Relaxed structures: Pbca HfO2(011) on P3121 GeO2(10-10)

1 cell of HfO2(011) on 2 of GeO2(10-10), with [100] along [1-210]; the film is strained by +0.5% and −2.2% in the plane and +0.7% along its normal. The learned potential PET-MAD placed the film on the substrate, for up to three pairs of terminations. DFT then relaxed up to 6 Å on each side of the interface, with the rest of the substrate held and the rest of the film rigid, and the same atoms of each slab alone.

The strained slab of Pbca HfO2(011) alone (32 Hf and 64 O atoms), relaxed in r2SCAN+rVV10:
96
Lattice="4.9275 0 0 0 11.3015 0 0 0 32" pbc="T T F"
O 2.476 6.193 6.918
O 0.7 0.251 7.059
Hf 1.671 1.878 7.606
O 0.508 3.545 7.715
Hf 3.746 7.456 7.713
O 2.943 3.549 7.832
O 2.882 9.276 7.867
O 0.4 8.81 8.044
O 3.42 1.177 8.299
Hf 4.345 10.652 8.321
Hf 1.757 5.067 8.412
O 4.924 6.151 8.65
Hf 4.185 2.994 9.332
O 2.639 7.018 9.418
O 1.026 1.774 9.464
Hf 1.703 8.867 9.637
O 3.004 10.468 10.089
O 0.515 10.557 10.105
O 2.95 4.544 10.186
O 0.514 4.407 10.366
O 4.894 8.087 10.617
Hf 4.273 6.133 10.675
Hf 1.829 0.697 11.009
O 3.598 1.82 10.959
O 2.364 8.681 11.716
Hf 4.206 9.74 11.72
Hf 1.814 4.267 12.031
O 1.206 2.34 12.16
O 0.584 6.001 12.35
O 3.031 6.065 12.458
O 0.563 11.256 12.565
O 3.027 0.007 12.672
O 3.686 3.675 12.885
Hf 4.274 1.728 12.976
Hf 1.758 7.551 13.297
O 4.812 8.592 13.275
Hf 4.278 5.33 14.049
O 1.222 4.291 14.07
Hf 1.756 11.155 14.371
O 2.348 9.209 14.46
O 3.003 1.576 14.678
O 0.539 1.629 14.783
O 3.005 6.818 14.89
O 0.542 6.872 14.996
O 4.812 10.539 15.211
Hf 4.221 8.591 15.301
Hf 1.81 3.117 15.624
O 3.684 4.154 15.601
Hf 4.221 0.895 16.375
O 2.349 11.156 16.396
Hf 1.814 6.717 16.695
O 1.219 4.774 16.785
O 0.565 8.44 17.002
O 3.031 8.492 17.109
O 0.563 2.382 17.216
O 3.027 2.435 17.323
O 3.686 6.102 17.536
Hf 4.274 4.156 17.627
Hf 1.758 9.979 17.948
O 4.812 11.02 17.926
O 1.222 6.719 18.721
Hf 4.278 7.758 18.7
Hf 1.756 2.281 19.022
O 2.348 0.335 19.111
O 3.003 4.004 19.329
O 0.539 4.057 19.434
O 3.005 9.245 19.541
O 0.542 9.3 19.647
O 4.831 1.664 19.843
Hf 4.221 11.034 19.965
Hf 1.829 5.573 20.28
O 3.662 6.636 20.287
O 2.439 2.182 21.041
Hf 4.202 3.314 20.983
Hf 1.765 9.171 21.326
O 1.133 7.218 21.384
O 0.592 10.894 21.635
O 3.084 10.759 21.816
O 0.592 4.755 21.899
O 3.032 4.838 21.909
Hf 4.332 6.44 22.363
O 0.079 2.23 22.531
O 3.401 8.288 22.587
Hf 1.849 1.009 22.666
O 1.11 9.152 23.352
Hf 4.281 10.237 23.591
O 2.6 2.826 23.714
Hf 1.681 4.656 23.689
O 0.699 6.501 23.979
O 3.145 6.026 24.132
O 3.092 0.459 24.17
O 0.598 0.456 24.285
Hf 2.285 7.852 24.284
Hf 4.359 2.127 24.381
O 0.391 3.756 24.946
O 3.554 9.115 25.089

The interface (30 Ge, 32 Hf and 124 O atoms), relaxed in r2SCAN+rVV10:
186
Lattice="4.9275 0 0 0 11.3015 0 0 0 53.76" pbc="T T F"
O 1.282 1.756 6.97
O 1.282 7.407 6.97
O 1.879 4.441 7.374
O 1.879 10.092 7.374
Ge 1.12 0.377 7.851
Ge 1.12 6.028 7.851
Ge 3.36 4.082 8.111
Ge 3.36 9.733 8.111
O 4.401 5.41 8.224
O 4.401 11.06 8.224
O 3.791 2.586 8.804
O 3.791 8.236 8.804
O 1.827 0.457 9.527
O 1.827 6.108 9.527
Ge 2.71 1.862 10.021
Ge 2.71 7.513 10.021
O 1.727 3.269 10.386
O 1.727 8.92 10.386
O 3.753 1.383 11.332
O 3.753 7.033 11.332
O 4.374 4.265 11.689
O 4.374 9.915 11.689
Ge 1.099 3.767 11.937
Ge 1.099 9.418 11.937
Ge 3.564 0 12.387
Ge 3.564 5.651 12.387
O 1.905 5.162 12.621
O 1.905 10.813 12.621
O 1.296 2.372 12.973
O 1.296 8.023 12.973
O 4.19 0.488 13.941
O 4.19 6.139 13.941
Ge 0.264 1.884 14.292
Ge 0.264 7.534 14.292
O 4.19 3.279 14.644
O 4.19 8.93 14.644
O 1.296 1.395 15.612
O 1.296 7.046 15.612
O 1.905 4.255 15.963
O 1.905 9.906 15.963
Ge 3.564 3.767 16.198
Ge 3.564 9.418 16.198
Ge 1.1 0 16.654
Ge 1.1 5.651 16.654
O 4.369 5.162 16.889
O 4.369 10.813 16.889
O 3.76 2.372 17.24
O 3.76 8.023 17.24
O 1.726 0.488 18.208
O 1.726 6.139 18.208
Ge 2.727 1.884 18.56
Ge 2.727 7.534 18.56
O 1.726 3.279 18.912
O 1.726 8.93 18.912
O 3.76 1.395 19.879
O 3.76 7.046 19.879
O 4.369 4.255 20.231
O 4.369 9.906 20.231
Ge 1.1 3.767 20.465
Ge 1.1 9.418 20.465
Ge 3.564 0 20.922
Ge 3.564 5.651 20.922
O 1.905 5.162 21.156
O 1.905 10.813 21.156
O 1.296 2.372 21.508
O 1.296 8.023 21.508
O 4.18 0.505 22.469
O 4.205 6.128 22.47
Ge 0.269 1.88 22.837
Ge 0.26 7.537 22.814
O 4.184 8.941 23.101
O 4.213 3.265 23.255
O 1.316 7.085 24.126
O 1.227 1.373 24.2
O 1.925 4.36 24.421
O 1.925 9.885 24.43
Ge 3.568 9.358 24.68
Ge 3.551 3.829 24.761
Ge 1.12 5.708 25.182
Ge 1.093 11.218 25.187
O 4.396 5.208 25.437
O 4.368 10.723 25.418
O 3.91 7.871 25.568
O 3.391 2.526 25.908
O 1.651 0.499 26.731
O 1.837 6.154 26.731
Ge 2.048 2.183 26.96
Ge 2.938 7.5 26.977
O 0.743 3.331 27.208
O 2.111 9.015 27.237
O 3.813 7.516 28.541
O 2.515 2.34 28.66
Hf 2.728 9.486 29.087
Hf 0.737 3.628 29.196
O 4.049 10.989 29.406
O 1.695 5.382 29.584
O 1.599 11.065 29.597
O 4.181 4.929 29.69
O 1.068 8.61 29.929
Hf 0.271 6.754 30.023
Hf 2.907 1.164 30.284
O 4.719 2.241 30.302
O 3.518 9.104 31.021
Hf 0.336 10.341 31.016
O 2.048 3.067 31.099
Hf 2.874 4.929 31.32
O 1.595 6.585 31.747
O 4.083 6.641 31.771
O 1.631 0.595 31.945
O 4.077 0.545 32.024
Hf 0.383 2.273 32.328
O 4.67 4.21 32.267
Hf 2.791 8.123 32.642
O 0.976 9.192 32.624
O 2.25 4.796 33.384
Hf 0.398 5.865 33.398
Hf 2.795 0.389 33.721
O 3.409 9.759 33.792
O 4.037 2.121 34.012
O 1.583 2.177 34.129
O 4.05 7.369 34.237
O 1.586 7.421 34.343
Hf 0.339 9.142 34.648
O 0.927 11.088 34.556
O 4.728 4.705 34.946
Hf 2.855 3.664 34.968
O 3.391 0.403 35.741
Hf 0.335 1.442 35.721
Hf 2.857 7.267 36.043
O 2.266 5.321 36.131
O 1.61 8.99 36.349
O 4.074 9.043 36.454
O 1.608 2.93 36.561
O 4.071 2.984 36.667
O 4.729 6.651 36.883
Hf 0.392 4.704 36.972
O 0.929 0.266 37.272
Hf 2.803 10.531 37.295
Hf 0.393 8.309 38.046
O 2.265 7.268 38.068
Hf 2.799 2.83 38.366
O 3.394 0.887 38.456
O 4.048 4.553 38.673
O 1.583 4.605 38.78
O 4.05 9.796 38.888
O 1.586 9.849 38.994
O 0.927 2.215 39.207
Hf 0.339 0.268 39.298
Hf 2.855 6.092 39.619
O 4.728 7.133 39.597
O 3.391 2.831 40.392
Hf 0.335 3.87 40.371
Hf 2.857 9.695 40.694
O 2.266 7.749 40.782
O 1.61 0.116 41
O 4.074 0.169 41.105
O 1.608 5.358 41.212
O 4.071 5.412 41.318
O 4.71 9.078 41.514
Hf 0.392 7.146 41.636
Hf 2.784 1.685 41.951
O 0.951 2.748 41.958
O 2.174 9.596 42.712
Hf 0.411 10.728 42.655
Hf 2.848 5.283 42.997
O 3.48 3.331 43.055
O 4.022 7.006 43.306
O 1.53 6.871 43.487
O 4.021 0.867 43.571
O 1.581 0.95 43.58
Hf 0.281 2.552 44.034
O 4.535 9.644 44.202
O 1.212 4.401 44.259
Hf 2.764 8.422 44.337
O 3.503 5.264 45.023
Hf 0.332 6.349 45.262
Hf 2.932 0.768 45.36
O 2.013 10.24 45.386
O 3.915 2.613 45.65
O 1.468 2.138 45.803
O 1.521 7.873 45.841
Hf 2.328 3.964 45.955
O 4.015 7.87 45.957
Hf 0.254 9.54 46.053
O 4.222 11.17 46.617
O 1.059 5.227 46.76
